Relaxed structures from a DFT study of Ga on Ge's site in free-standing monolayer GeSe (puckered)

They can include metastable forms and reference structures, such as a clean host or a free molecule. Learned potentials proposed many of the starting structures, and made any amorphous part.

A slab (GaGe49Se50, charge +2, net moment 1 μB), relaxed in r2SCAN+rVV10:
100
Lattice="18.8253 0 0 0 23.1651 0 0 0 19" pbc="T T F"
Se 1.883 3.023 8.061
Ge 3.869 4.722 8.216
Ge 18.722 4.722 8.217
Ge 3.77 13.845 8.242
Ge 18.821 13.844 8.243
Se 5.683 2.915 8.334
Se 16.909 2.915 8.335
Ge 7.591 4.639 8.296
Ge 11.296 4.621 8.32
Ge 15 4.639 8.297
Ge 3.775 9.218 8.265
Ge 7.525 9.224 8.301
Ge 11.296 9.242 8.304
Ge 15.066 9.224 8.302
Ge 18.817 9.218 8.266
Ge 7.542 13.835 8.252
Ge 11.296 13.823 8.263
Ge 15.05 13.834 8.253
Ge -0.001 18.462 8.279
Ge 3.767 18.462 8.279
Ge 7.531 18.491 8.316
Ge 11.296 18.511 8.325
Ge 15.06 18.49 8.317
Ge 3.81 23.087 8.269
Ge 7.538 23.143 8.327
Ge 11.296 23.135 8.35
Ge 15.053 23.143 8.328
Ge 18.782 23.087 8.269
Se 9.433 2.875 8.437
Se 13.158 2.875 8.438
Se 1.883 7.486 8.389
Se 5.645 7.471 8.435
Se 9.414 7.503 8.409
Se 13.178 7.503 8.41
Se 16.946 7.471 8.436
Se 1.883 12.113 8.351
Se 5.654 12.11 8.366
Se 9.415 12.088 8.39
Se 13.177 12.087 8.39
Se 16.937 12.11 8.367
Se 1.883 16.735 8.383
Se 5.656 16.746 8.399
Se 16.935 16.746 8.399
Se 9.417 16.775 8.428
Se 13.175 16.774 8.429
Se 1.883 21.41 8.44
Se 5.65 21.39 8.469
Se 9.404 21.406 8.467
Se 13.188 21.406 8.467
Se 16.941 21.389 8.47
Ga 1.883 1.887 10.109
Se 0.041 5.092 10.691
Se 3.725 5.091 10.69
Se 0.007 9.812 10.725
Se 3.76 9.812 10.724
Se 0 14.408 10.722
Se 3.766 14.408 10.722
Se 7.534 14.413 10.728
Se 11.296 14.412 10.735
Se 15.057 14.413 10.729
Se 7.509 0.617 10.772
Se 11.296 0.554 10.807
Se 15.082 0.617 10.773
Se 3.791 0.686 10.788
Se 18.801 0.686 10.789
Ge 5.72 2.444 10.813
Ge 16.871 2.445 10.813
Se 7.535 5.177 10.769
Se 11.296 5.213 10.782
Se 15.056 5.177 10.77
Ge 1.883 6.871 10.838
Se 7.518 9.799 10.762
Se 11.295 9.795 10.775
Se 15.073 9.799 10.764
Ge 5.64 11.544 10.83
Ge 16.952 11.544 10.831
Ge 1.883 11.551 10.813
Ge 1.883 16.136 10.843
Se 0.011 19.037 10.76
Se 3.755 19.037 10.759
Se 7.52 19.067 10.795
Se 11.296 19.095 10.798
Se 15.071 19.066 10.795
Ge 9.433 2.308 10.915
Ge 13.158 2.308 10.915
Ge 5.621 6.864 10.898
Ge 9.412 6.942 10.878
Ge 13.179 6.942 10.878
Ge 16.97 6.864 10.899
Ge 9.407 11.531 10.858
Ge 13.184 11.531 10.859
Ge 5.65 16.139 10.855
Ge 9.415 16.143 10.88
Ge 13.176 16.143 10.881
Ge 16.942 16.139 10.855
Ge 1.883 20.761 10.912
Ge 5.633 20.764 10.938
Ge 9.404 20.815 10.934
Ge 13.187 20.814 10.934
Ge 16.958 20.763 10.939

A slab (GaGe49Se50, charge +1), relaxed in r2SCAN+rVV10:
100
Lattice="18.8253 0 0 0 23.1651 0 0 0 19" pbc="T T F"
Se 1.883 3.041 7.965
Ge 3.876 4.729 8.136
Ge 18.715 4.729 8.135
Ge 7.596 4.642 8.216
Ge 11.296 4.621 8.242
Ge 14.996 4.641 8.214
Ge 3.81 23.059 8.21
Ge 18.781 23.06 8.211
Se 5.68 2.921 8.261
Se 16.911 2.921 8.262
Ge 3.776 9.25 8.331
Ge 18.815 9.25 8.331
Ge 7.54 23.116 8.266
Ge 11.296 23.105 8.283
Ge 15.053 23.114 8.266
Se 9.432 2.877 8.369
Se 13.159 2.877 8.369
Se 1.883 7.52 8.406
Se 9.414 7.532 8.438
Se 13.177 7.533 8.438
Ge 7.525 9.25 8.365
Ge 11.295 9.271 8.365
Ge 15.066 9.252 8.365
Ge 3.769 13.848 8.407
Ge 7.538 13.846 8.419
Ge 11.295 13.836 8.432
Ge 15.053 13.845 8.419
Ge 18.823 13.848 8.407
Ge 0.001 18.439 8.364
Ge 3.766 18.439 8.364
Ge 7.53 18.464 8.395
Ge 11.296 18.483 8.398
Ge 15.062 18.463 8.396
Se 1.883 21.391 8.431
Se 5.643 7.498 8.454
Se 16.948 7.499 8.453
Se 1.883 12.122 8.531
Se 5.654 12.124 8.544
Se 16.937 12.124 8.544
Se 1.884 16.723 8.542
Se 5.649 21.371 8.47
Se 9.402 21.386 8.469
Se 13.19 21.385 8.47
Se 16.943 21.37 8.471
Se 9.413 12.107 8.56
Se 13.178 12.107 8.56
Se 5.653 16.733 8.553
Se 16.938 16.732 8.553
Se 9.416 16.757 8.575
Se 13.175 16.757 8.575
Ga 1.885 1.91 10.009
Se 0.045 5.067 10.615
Se 3.719 5.065 10.615
Se 7.506 0.635 10.696
Se 11.297 0.573 10.725
Se 15.087 0.636 10.695
Se 3.784 0.707 10.707
Se 18.808 0.71 10.708
Ge 5.718 2.457 10.731
Ge 16.875 2.459 10.732
Se 7.535 5.152 10.697
Se 11.296 5.184 10.71
Se 15.056 5.154 10.694
Ge 9.432 2.32 10.837
Ge 13.161 2.321 10.836
Ge 1.883 6.84 10.824
Se 0.005 9.766 10.8
Se 3.761 9.766 10.8
Se 7.517 9.756 10.836
Se 11.295 9.762 10.845
Se 15.074 9.756 10.836
Se 0.013 19.09 10.815
Se 3.753 19.091 10.814
Se 7.518 19.113 10.846
Se 11.296 19.139 10.843
Se 15.074 19.113 10.846
Ge 5.618 6.825 10.888
Ge 16.973 6.828 10.887
Ge 9.414 6.905 10.879
Ge 13.178 6.906 10.879
Se 0.001 14.42 10.87
Se 3.765 14.42 10.87
Se 7.533 14.429 10.88
Se 11.296 14.425 10.891
Se 15.058 14.428 10.88
Ge 1.883 20.817 10.916
Ge 5.634 20.813 10.948
Ge 16.958 20.813 10.949
Ge 9.403 20.858 10.945
Ge 13.188 20.858 10.945
Ge 1.883 11.497 10.978
Ge 5.639 11.494 10.991
Ge 9.405 11.486 11.011
Ge 13.186 11.486 11.011
Ge 16.952 11.494 10.991
Ge 1.883 16.144 11.009
Ge 5.645 16.149 11.016
Ge 16.946 16.149 11.016
Ge 9.414 16.155 11.035
Ge 13.177 16.155 11.035

A slab (GaGe49Se50, charge +1, net moment 2 μB), relaxed in r2SCAN+rVV10:
100
Lattice="18.8253 0 0 0 23.1651 0 0 0 19" pbc="T T F"
Ge 0.001 13.86 8.123
Ge 3.765 13.86 8.122
Ge 7.529 13.854 8.123
Ge 11.296 13.851 8.128
Ge 15.062 13.854 8.123
Se 1.883 2.92 8.202
Ge 3.795 4.619 8.228
Ge 18.795 4.619 8.229
Ge 0.005 9.194 8.194
Ge 3.76 9.194 8.194
Ge 7.52 9.213 8.209
Ge 11.295 9.222 8.203
Ge 15.071 9.212 8.209
Ge 0.003 18.53 8.176
Ge 3.762 18.53 8.176
Ge 7.525 18.53 8.181
Ge 11.296 18.526 8.178
Ge 15.066 18.53 8.181
Ge 3.776 0.027 8.321
Ge 18.816 0.027 8.321
Ge 7.542 4.6 8.28
Ge 11.295 4.611 8.291
Ge 15.048 4.6 8.28
Se 9.41 7.492 8.35
Se 13.181 7.492 8.349
Se 1.883 12.13 8.256
Se 5.646 12.125 8.26
Se 9.411 12.119 8.265
Se 13.18 12.119 8.265
Se 16.945 12.125 8.26
Se 1.883 16.792 8.262
Se 5.643 16.794 8.261
Se 9.41 16.793 8.258
Se 13.182 16.793 8.258
Se 16.948 16.794 8.261
Ge 11.296 23.147 8.272
Ge 7.536 23.157 8.276
Ge 15.056 23.157 8.276
Se 5.661 2.864 8.37
Se 9.422 2.873 8.411
Se 13.169 2.873 8.411
Se 16.93 2.864 8.369
Se 1.883 7.458 8.358
Se 5.644 7.472 8.364
Se 16.947 7.472 8.363
Se 5.643 21.436 8.364
Se 9.412 21.415 8.353
Se 13.179 21.415 8.353
Se 16.948 21.436 8.364
Se 1.883 21.467 8.384
Ga 1.883 2.219 10.599
Se 0.006 9.838 10.64
Se 3.76 9.838 10.64
Se 0.001 14.455 10.589
Se 3.765 14.455 10.589
Se 7.529 14.455 10.587
Se 11.296 14.455 10.59
Se 15.062 14.455 10.587
Se 11.296 0.533 10.738
Se 7.539 0.553 10.738
Se 15.052 0.553 10.738
Se 0.02 5.119 10.702
Se 3.746 5.119 10.701
Se 7.532 5.197 10.734
Se 11.296 5.218 10.74
Se 15.059 5.197 10.734
Se 7.523 9.836 10.658
Se 11.295 9.837 10.656
Se 15.068 9.836 10.658
Ge 1.883 11.573 10.72
Ge 5.639 11.571 10.725
Ge 9.409 11.569 10.732
Ge 13.183 11.569 10.732
Ge 16.952 11.571 10.725
Ge 1.883 16.186 10.711
Ge 5.646 16.186 10.71
Ge 9.411 16.186 10.707
Ge 13.18 16.186 10.707
Ge 16.945 16.186 10.71
Se 0.004 19.077 10.653
Se 3.762 19.076 10.653
Se 7.526 19.069 10.657
Se 11.296 19.065 10.655
Se 15.066 19.07 10.657
Se 3.79 0.596 10.793
Se 18.801 0.597 10.793
Ge 1.883 6.868 10.826
Ge 5.619 6.89 10.835
Ge 9.407 6.946 10.824
Ge 13.185 6.946 10.824
Ge 16.971 6.89 10.835
Ge 1.883 20.808 10.826
Ge 5.646 20.804 10.814
Ge 9.413 20.796 10.805
Ge 13.179 20.797 10.805
Ge 16.946 20.804 10.814
Ge 5.68 2.315 10.851
Ge 9.424 2.273 10.878
Ge 13.167 2.273 10.877
Ge 16.912 2.315 10.85

A slab (GaGe49Se50, net moment 1 μB), relaxed in r2SCAN+rVV10:
100
Lattice="18.8253 0 0 0 23.1651 0 0 0 19" pbc="T T F"
Se 1.883 2.912 8.105
Ge 3.801 4.607 8.12
Ge 18.791 4.606 8.119
Ge 7.543 4.589 8.185
Ge 11.296 4.598 8.198
Ge 15.048 4.588 8.183
Ge 0.004 9.227 8.244
Ge 3.762 9.227 8.245
Ge 7.538 23.101 8.221
Ge 11.296 23.092 8.22
Ge 15.054 23.101 8.221
Se 5.664 2.855 8.295
Se 9.423 2.863 8.334
Se 13.169 2.863 8.334
Se 16.927 2.854 8.294
Ge 7.521 9.244 8.26
Ge 15.07 9.244 8.259
Ge 11.295 9.254 8.254
Ge 0.001 13.869 8.298
Ge 3.765 13.869 8.298
Ge 7.528 13.865 8.301
Ge 11.296 13.864 8.307
Ge 15.063 13.865 8.3
Ge 0.003 18.492 8.29
Ge 3.763 18.492 8.29
Ge 7.527 18.489 8.294
Ge 11.296 18.483 8.29
Ge 15.065 18.489 8.294
Ge 3.776 23.139 8.259
Ge 18.816 23.138 8.26
Se 1.883 7.491 8.357
Se 5.645 7.505 8.369
Se 9.411 7.523 8.357
Se 13.179 7.524 8.356
Se 16.946 7.505 8.368
Se 1.883 12.142 8.422
Se 5.645 12.139 8.426
Se 9.411 12.137 8.432
Se 13.18 12.136 8.431
Se 16.946 12.139 8.425
Se 1.884 16.764 8.44
Se 5.643 16.764 8.44
Se 9.409 16.76 8.439
Se 13.182 16.76 8.438
Se 16.948 16.764 8.439
Se 1.883 21.421 8.407
Se 5.644 21.389 8.392
Se 9.413 21.367 8.384
Se 13.178 21.367 8.383
Se 16.947 21.389 8.391
Ga 1.883 2.236 10.495
Se 0.022 5.091 10.6
Se 3.742 5.09 10.601
Se 7.531 5.169 10.645
Se 15.06 5.17 10.643
Se 11.296 0.549 10.666
Se 3.784 0.613 10.712
Se 7.539 0.564 10.663
Se 15.053 0.565 10.663
Se 18.807 0.614 10.712
Se 11.296 5.188 10.653
Se 0.006 9.791 10.705
Se 3.76 9.791 10.706
Se 7.523 9.792 10.723
Se 11.296 9.796 10.721
Se 15.068 9.792 10.723
Se 0.004 19.105 10.739
Se 3.761 19.105 10.739
Se 7.525 19.098 10.743
Se 11.296 19.09 10.74
Se 15.067 19.098 10.743
Ge 5.677 2.319 10.767
Ge 9.422 2.282 10.793
Ge 13.17 2.282 10.792
Ge 16.914 2.321 10.766
Ge 1.882 6.829 10.792
Ge 5.617 6.848 10.808
Ge 16.973 6.849 10.807
Ge 9.407 6.907 10.803
Ge 13.184 6.908 10.802
Se 0.002 14.446 10.756
Se 3.764 14.446 10.756
Se 7.527 14.446 10.757
Se 11.296 14.446 10.763
Se 15.065 14.446 10.757
Ge 9.414 20.822 10.85
Ge 13.178 20.823 10.849
Ge 1.883 11.519 10.868
Ge 5.638 11.518 10.873
Ge 9.408 11.519 10.88
Ge 13.183 11.519 10.88
Ge 16.953 11.518 10.872
Ge 1.883 16.175 10.894
Ge 5.645 16.175 10.895
Ge 9.41 16.174 10.894
Ge 13.181 16.174 10.894
Ge 16.947 16.175 10.894
Ge 1.883 20.838 10.863
Ge 5.646 20.833 10.855
Ge 16.946 20.833 10.854

A slab (GaGe49Se50, charge +1), relaxed in HSE06:
100
Lattice="18.9911 0 0 0 23.0254 0 0 0 19" pbc="T T F"
Se 1.899 3.037 8.015
Ge 7.658 4.642 8.235
Ge 15.131 4.642 8.235
Ge 3.905 4.734 8.172
Ge 18.884 4.734 8.172
Ge 3.856 22.928 8.209
Ge 18.933 22.927 8.208
Se 5.725 2.924 8.27
Se 17.064 2.924 8.271
Ge 11.395 4.617 8.253
Ge 3.81 9.212 8.319
Ge 7.596 9.209 8.348
Ge 15.193 9.21 8.348
Ge 18.98 9.213 8.318
Ge -0.001 18.335 8.333
Ge 3.8 18.335 8.333
Ge 7.605 23.006 8.273
Ge 11.395 23.002 8.291
Ge 15.185 23.005 8.273
Se 9.512 2.873 8.362
Se 13.277 2.873 8.363
Se 1.899 7.483 8.383
Se 5.694 7.458 8.427
Se 9.496 7.483 8.416
Se 13.293 7.484 8.416
Se 17.095 7.458 8.427
Ge 11.394 9.224 8.352
Ge 3.802 13.776 8.373
Ge 7.605 13.771 8.383
Ge 11.394 13.76 8.393
Ge 15.184 13.771 8.383
Ge 18.987 13.776 8.373
Ge 7.599 18.365 8.367
Ge 11.395 18.39 8.372
Ge 15.19 18.365 8.368
Se 5.707 21.241 8.45
Se 17.082 21.24 8.449
Se 1.899 21.267 8.41
Se 1.899 12.047 8.48
Se 5.705 12.048 8.492
Se 9.497 12.028 8.508
Se 13.292 12.028 8.508
Se 17.084 12.048 8.492
Se 1.899 16.616 8.488
Se 5.706 16.629 8.5
Se 17.083 16.629 8.5
Se 9.502 16.657 8.526
Se 13.287 16.657 8.526
Se 9.485 21.278 8.451
Se 13.305 21.277 8.451
Ga 1.899 1.836 10.018
Se 0.035 5.084 10.646
Se 3.763 5.083 10.645
Se 7.569 0.648 10.705
Se 11.395 0.582 10.736
Se 15.221 0.647 10.705
Se 3.829 0.68 10.716
Se 18.96 0.68 10.715
Ge 5.762 2.47 10.735
Ge 17.029 2.47 10.735
Se 7.598 5.135 10.714
Se 15.191 5.136 10.714
Se 11.395 5.162 10.722
Ge 9.513 2.334 10.828
Ge 13.278 2.334 10.828
Ge 1.899 6.854 10.814
Se 0.003 9.721 10.787
Se 3.795 9.721 10.787
Se 7.586 9.708 10.817
Se 11.394 9.709 10.829
Se 15.204 9.709 10.818
Se -0.001 14.33 10.836
Se 3.799 14.33 10.836
Se 7.601 14.338 10.845
Se 15.188 14.338 10.845
Se 0.011 18.959 10.787
Se 3.787 18.959 10.787
Se 7.589 18.987 10.822
Se 11.395 19.024 10.82
Se 15.2 18.986 10.822
Ge 5.678 6.835 10.872
Ge 17.11 6.836 10.871
Ge 9.499 6.891 10.863
Ge 13.291 6.891 10.863
Ge 1.899 11.455 10.932
Ge 5.691 11.451 10.945
Ge 17.098 11.451 10.945
Se 11.394 14.333 10.853
Ge 1.899 20.682 10.89
Ge 5.687 20.679 10.924
Ge 9.487 20.741 10.921
Ge 13.302 20.741 10.921
Ge 17.102 20.679 10.924
Ge 9.489 11.439 10.964
Ge 13.3 11.439 10.963
Ge 1.899 16.055 10.957
Ge 5.697 16.06 10.964
Ge 9.498 16.065 10.985
Ge 13.291 16.064 10.985
Ge 17.092 16.06 10.964

A slab (GaGe49Se50, net moment 1 μB), relaxed in HSE06:
100
Lattice="18.9911 0 0 0 23.0254 0 0 0 19" pbc="T T F"
Se 1.899 2.892 8.141
Ge 3.832 4.588 8.162
Ge 7.606 4.566 8.222
Ge 11.394 4.576 8.23
Ge 15.182 4.567 8.218
Ge 18.958 4.588 8.159
Ge 0.003 9.174 8.248
Ge 7.603 22.975 8.249
Ge 11.395 22.967 8.245
Ge 15.187 22.974 8.243
Se 5.71 2.83 8.32
Se 13.285 2.84 8.348
Se 17.079 2.831 8.315
Ge 3.797 9.173 8.25
Ge 7.589 9.187 8.265
Ge 11.394 9.194 8.26
Ge 15.199 9.189 8.261
Ge 0.001 13.788 8.279
Ge 3.798 13.788 8.28
Ge 7.595 13.783 8.283
Ge 11.394 13.781 8.289
Ge 15.194 13.783 8.281
Ge 0.002 18.389 8.282
Ge 3.797 18.389 8.284
Ge 7.594 18.387 8.288
Ge 11.395 18.381 8.284
Ge 15.196 18.387 8.287
Ge 3.813 23.003 8.284
Ge 18.978 23.002 8.279
Se 9.504 2.84 8.35
Se 1.899 7.438 8.354
Se 5.695 7.448 8.368
Se 17.094 7.449 8.363
Se 9.493 7.462 8.358
Se 13.295 7.463 8.356
Se 1.9 12.059 8.389
Se 5.696 12.055 8.393
Se 9.494 12.05 8.399
Se 13.295 12.05 8.397
Se 17.094 12.056 8.391
Se 1.9 16.658 8.404
Se 5.694 16.658 8.404
Se 9.493 16.653 8.403
Se 13.297 16.654 8.403
Se 17.096 16.658 8.403
Se 9.496 21.239 8.379
Se 13.293 21.238 8.377
Se 1.9 21.284 8.4
Se 5.698 21.253 8.386
Se 17.093 21.251 8.381
Ga 1.899 2.186 10.525
Se 0.018 5.074 10.635
Se 3.779 5.073 10.638
Se 7.606 0.55 10.695
Se 11.395 0.535 10.694
Se 15.184 0.549 10.689
Se 3.827 0.578 10.745
Se 18.963 0.578 10.739
Se 7.596 5.135 10.681
Se 15.193 5.136 10.676
Se 11.395 5.153 10.685
Se 0.005 9.735 10.706
Se 3.794 9.735 10.708
Se 7.59 9.735 10.725
Se 11.395 9.736 10.723
Se 15.2 9.735 10.722
Se 0.002 14.352 10.737
Se 3.797 14.352 10.738
Se 7.594 14.351 10.739
Se 11.395 14.351 10.744
Se 15.196 14.351 10.737
Se 0.004 18.972 10.735
Se 3.796 18.972 10.737
Se 7.593 18.964 10.741
Se 11.395 18.96 10.737
Se 15.197 18.965 10.74
Ge 5.724 2.304 10.791
Ge 9.505 2.272 10.808
Ge 13.286 2.271 10.806
Ge 17.066 2.303 10.785
Ge 1.899 6.811 10.796
Ge 5.672 6.827 10.813
Ge 17.117 6.829 10.807
Ge 9.491 6.876 10.808
Ge 13.299 6.876 10.806
Ge 1.899 11.467 10.839
Ge 5.689 11.465 10.844
Ge 13.298 11.464 10.849
Ge 17.101 11.465 10.841
Ge 5.698 20.701 10.846
Ge 9.496 20.694 10.841
Ge 13.293 20.694 10.839
Ge 17.093 20.701 10.841
Ge 9.491 11.464 10.851
Ge 1.899 16.084 10.858
Ge 5.695 16.083 10.859
Ge 9.494 16.082 10.858
Ge 13.296 16.081 10.857
Ge 17.094 16.082 10.858
Ge 1.9 20.706 10.854

A slab (GaGe49Se50, charge -1), relaxed in r2SCAN+rVV10:
100
Lattice="18.8253 0 0 0 23.1651 0 0 0 19" pbc="T T F"
Ge 11.295 9.22 8.04
Ge 15.069 9.229 8.049
Ge 7.516 13.879 8.041
Ge 11.296 13.885 8.032
Ge 15.075 13.878 8.038
Ge 7.53 18.499 8.035
Ge 11.296 18.456 8.001
Ge 15.062 18.498 8.03
Ge 7.541 23.092 8.047
Ge 11.295 23.092 8.027
Ge 15.05 23.092 8.039
Ge 0.043 4.531 8.102
Ge 3.726 4.531 8.107
Ge 7.482 4.55 8.09
Ge 11.295 4.584 8.064
Ge 15.107 4.552 8.085
Ge 0.011 9.212 8.064
Ge 3.755 9.214 8.066
Ge 7.523 9.231 8.052
Ge 0.009 13.879 8.06
Ge 3.757 13.879 8.061
Se 9.405 16.737 8.131
Se 13.187 16.737 8.129
Ge 0.003 18.545 8.075
Ge 3.763 18.546 8.081
Se 9.428 21.359 8.15
Se 13.162 21.359 8.147
Se 16.924 21.373 8.144
Ge 3.773 0 8.187
Ge 18.821 0 8.177
Se 9.408 2.863 8.201
Se 13.181 2.863 8.199
Se 1.883 7.484 8.215
Se 5.649 7.51 8.203
Se 9.407 7.504 8.195
Se 13.183 7.504 8.193
Se 16.943 7.508 8.201
Se 1.883 12.147 8.2
Se 5.634 12.148 8.185
Se 16.957 12.148 8.182
Se 9.406 12.16 8.162
Se 13.185 12.159 8.16
Se 1.883 16.809 8.196
Se 5.631 16.79 8.173
Se 16.96 16.788 8.169
Se 1.883 21.422 8.221
Se 5.668 21.373 8.154
Se 5.632 2.815 8.268
Se 16.959 2.818 8.258
Se 1.884 2.853 8.294
Se 7.58 0.487 10.506
Se 11.296 0.518 10.481
Se 15.013 0.49 10.497
Se 7.527 5.187 10.531
Se 11.295 5.188 10.512
Se 15.064 5.185 10.527
Se 0.001 9.83 10.516
Se 3.764 9.829 10.518
Se 7.534 9.849 10.5
Se 11.295 9.849 10.483
Se 15.058 9.847 10.496
Se 0.005 14.48 10.508
Se 3.761 14.48 10.509
Se 7.521 14.468 10.49
Se 11.296 14.463 10.482
Se 15.07 14.467 10.487
Se 11.296 19.023 10.455
Se 3.775 19.119 10.529
Se 7.543 19.06 10.48
Se 15.05 19.06 10.475
Se 18.816 19.117 10.523
Se 3.829 0.425 10.628
Se 18.762 0.426 10.617
Ge 9.417 2.236 10.644
Ge 13.177 2.237 10.642
Se 3.778 5.199 10.567
Se 18.813 5.195 10.564
Ge 9.405 6.906 10.649
Ge 13.186 6.905 10.646
Ge 5.643 11.562 10.638
Ge 9.414 11.575 10.614
Ge 13.178 11.574 10.611
Ge 16.948 11.561 10.635
Ge 1.883 16.214 10.64
Ge 5.646 16.207 10.622
Ge 9.411 16.194 10.589
Ge 13.182 16.194 10.588
Ge 16.945 16.207 10.618
Ge 9.428 20.764 10.601
Ge 13.166 20.763 10.597
Ge 5.664 20.851 10.612
Ge 16.928 20.851 10.601
Ge 5.641 2.157 10.721
Ge 16.953 2.16 10.71
Ge 1.882 6.898 10.686
Ge 5.641 6.918 10.664
Ge 16.95 6.914 10.663
Ge 1.882 11.553 10.653
Ge 1.882 20.858 10.658
Ga 1.882 2.34 10.999

A slab (GaGe49Se50, charge -1), relaxed in r2SCAN+rVV10:
100
Lattice="18.8253 0 0 0 23.1651 0 0 0 19" pbc="T T F"
Ge 3.566 23.02 7.414
Se 1.812 21.152 7.466
Ge 18.771 22.956 7.606
Ge 3.796 18.439 7.734
Ge 15.02 18.464 7.822
Ge 18.795 18.459 7.768
Se 16.851 21.297 7.817
Ge 15.033 23.112 7.819
Ge 3.773 13.844 7.893
Ge 7.552 13.842 7.934
Ge 18.815 13.845 7.873
Ge 11.284 13.867 7.941
Ge 15.046 13.875 7.92
Se 1.873 16.742 7.893
Ge 7.491 18.535 7.886
Ge 11.264 18.523 7.887
Ge 11.247 23.15 7.94
Se 17.024 2.858 7.979
Ge 0.084 4.617 7.976
Ge 3.84 4.581 8.048
Ge 11.251 4.551 8.043
Ge 15.104 4.556 7.968
Ge 0.005 9.21 7.972
Ge 3.78 9.241 7.994
Ge 7.552 9.244 8.015
Ge 11.331 9.186 7.994
Ge 15.068 9.18 7.987
Se 5.687 16.712 7.966
Se 13.124 16.75 7.991
Se 16.909 16.73 7.954
Se 9.371 16.816 8.046
Se 13.135 21.409 7.981
Se 9.337 21.459 8.037
Ge 7.428 0.078 8.067
Se 13.18 2.853 8.084
Se 1.956 2.961 8.061
Ge 7.438 4.476 8.105
Se 1.9 7.512 8.134
Se 9.428 7.496 8.14
Se 1.882 12.125 8.05
Se 5.661 12.123 8.078
Se 9.433 12.111 8.105
Se 13.167 12.15 8.088
Se 16.921 12.134 8.052
Se 5.524 21.533 8.096
Se 9.378 2.817 8.244
Se 13.2 7.441 8.161
Se 5.671 7.541 8.166
Se 16.958 7.477 8.151
Se 5.575 2.767 8.475
Ga 2.63 0.928 9.517
Ge 1.923 20.866 9.959
Se 0.172 0.283 10.06
Se 3.724 19.04 10.156
Se 0.029 19.132 10.197
Se 15.163 0.496 10.276
Se 3.751 14.491 10.325
Se 18.82 14.489 10.304
Se 11.274 19.108 10.326
Se 15.061 19.07 10.258
Se 7.449 19.164 10.337
Ge 16.952 20.829 10.295
Se 11.345 0.476 10.412
Ge 17.201 2.109 10.365
Se 0.037 5.147 10.45
Se 15.12 5.081 10.434
Se 11.324 9.82 10.437
Se 15.066 9.845 10.42
Se 3.761 9.865 10.441
Se 18.82 9.859 10.412
Se 7.528 14.474 10.373
Se 11.276 14.509 10.38
Se 15.049 14.503 10.36
Ge 1.871 16.233 10.371
Ge 5.64 16.215 10.428
Ge 16.942 16.226 10.416
Ge 13.183 20.803 10.43
Ge 13.256 2.201 10.513
Se 11.313 5.147 10.487
Se 3.773 5.249 10.504
Se 7.551 5.248 10.508
Se 7.547 9.857 10.464
Ge 1.872 11.59 10.518
Ge 5.654 11.583 10.545
Ge 13.187 11.565 10.543
Ge 16.939 11.582 10.513
Ge 9.387 16.228 10.498
Ge 13.162 16.241 10.455
Ge 5.509 20.853 10.501
Ge 9.361 20.867 10.473
Se 7.517 0.431 10.55
Ge 13.238 6.819 10.608
Ge 16.98 6.84 10.605
Ge 1.879 6.924 10.6
Ge 9.447 6.925 10.595
Ge 5.646 6.965 10.633
Ge 9.447 11.562 10.563
Ge 9.402 2.134 10.683
Ge 5.745 2.414 11.007
Se 3.666 1.34 11.586

A slab (GaGe49Se50, charge -1), relaxed in HSE06:
100
Lattice="18.9911 0 0 0 23.0254 0 0 0 19" pbc="T T F"
Ge 0.01 9.155 8.043
Ge 3.789 9.155 8.043
Ge 7.589 9.172 8.038
Ge 11.395 9.163 8.031
Ge 15.201 9.172 8.039
Ge 0.008 13.796 8.03
Ge 3.791 13.795 8.03
Ge 7.584 13.795 8.019
Ge 11.395 13.803 8.02
Ge 15.206 13.795 8.021
Ge 11.395 18.334 7.994
Ge 7.595 18.388 8.025
Ge 15.195 18.388 8.027
Ge 7.615 22.941 8.039
Ge 11.395 22.942 8.026
Ge 15.175 22.941 8.041
Ge 0.043 4.479 8.084
Ge 3.756 4.48 8.083
Ge 7.547 4.511 8.084
Ge 15.243 4.512 8.085
Ge 11.395 4.555 8.064
Se 1.899 12.061 8.148
Se 5.683 12.061 8.137
Se 9.489 12.072 8.125
Se 13.302 12.071 8.125
Se 17.107 12.061 8.138
Se 9.486 16.614 8.09
Se 13.304 16.614 8.091
Se 5.678 16.68 8.133
Se 17.112 16.68 8.134
Ge 0.002 18.446 8.071
Ge 3.796 18.446 8.07
Se 5.723 21.225 8.123
Se 9.516 21.205 8.128
Se 13.273 21.205 8.129
Se 17.066 21.225 8.125
Ge 18.98 -0.002 8.192
Se 9.493 2.829 8.183
Se 13.297 2.829 8.184
Se 1.899 7.424 8.176
Se 5.699 7.449 8.17
Se 9.491 7.443 8.168
Se 13.299 7.443 8.169
Se 17.091 7.448 8.172
Se 1.899 16.707 8.158
Se 1.899 21.281 8.198
Ge 3.809 23.023 8.19
Se 1.9 2.801 8.264
Se 5.683 2.767 8.25
Se 17.106 2.767 8.251
Se 7.657 0.451 10.502
Se 11.394 0.492 10.482
Se 15.132 0.451 10.503
Se 7.592 5.145 10.522
Se 11.395 5.145 10.511
Se 15.197 5.145 10.524
Se 3.81 5.156 10.539
Se 18.981 5.155 10.54
Se 0.003 9.762 10.493
Se 3.797 9.762 10.493
Se 7.598 9.779 10.484
Se 11.395 9.78 10.473
Se 15.192 9.778 10.486
Se 0.007 14.378 10.48
Se 3.792 14.378 10.479
Se 7.584 14.365 10.469
Se 11.395 14.361 10.47
Se 15.206 14.365 10.47
Se 7.612 18.916 10.473
Se 11.395 18.869 10.451
Se 15.178 18.916 10.475
Se 3.809 18.989 10.522
Se 18.98 18.989 10.523
Se 3.886 0.371 10.637
Se 18.903 0.373 10.639
Ge 9.502 2.211 10.625
Ge 13.286 2.211 10.626
Ge 1.9 6.859 10.644
Ge 5.689 6.875 10.631
Ge 9.487 6.866 10.623
Ge 13.303 6.866 10.623
Ge 17.101 6.875 10.632
Ge 1.9 11.488 10.602
Ge 5.691 11.495 10.591
Ge 9.495 11.509 10.578
Ge 13.295 11.509 10.579
Ge 17.099 11.495 10.592
Ge 1.9 16.115 10.599
Ge 5.694 16.108 10.582
Ge 9.49 16.096 10.55
Ge 13.299 16.096 10.551
Ge 17.096 16.108 10.583
Ge 9.511 20.616 10.58
Ge 13.278 20.616 10.581
Ge 1.899 20.732 10.636
Ge 5.713 20.724 10.585
Ge 17.077 20.723 10.586
Ge 5.702 2.114 10.703
Ge 17.087 2.116 10.704
Ga 1.9 2.327 11.006
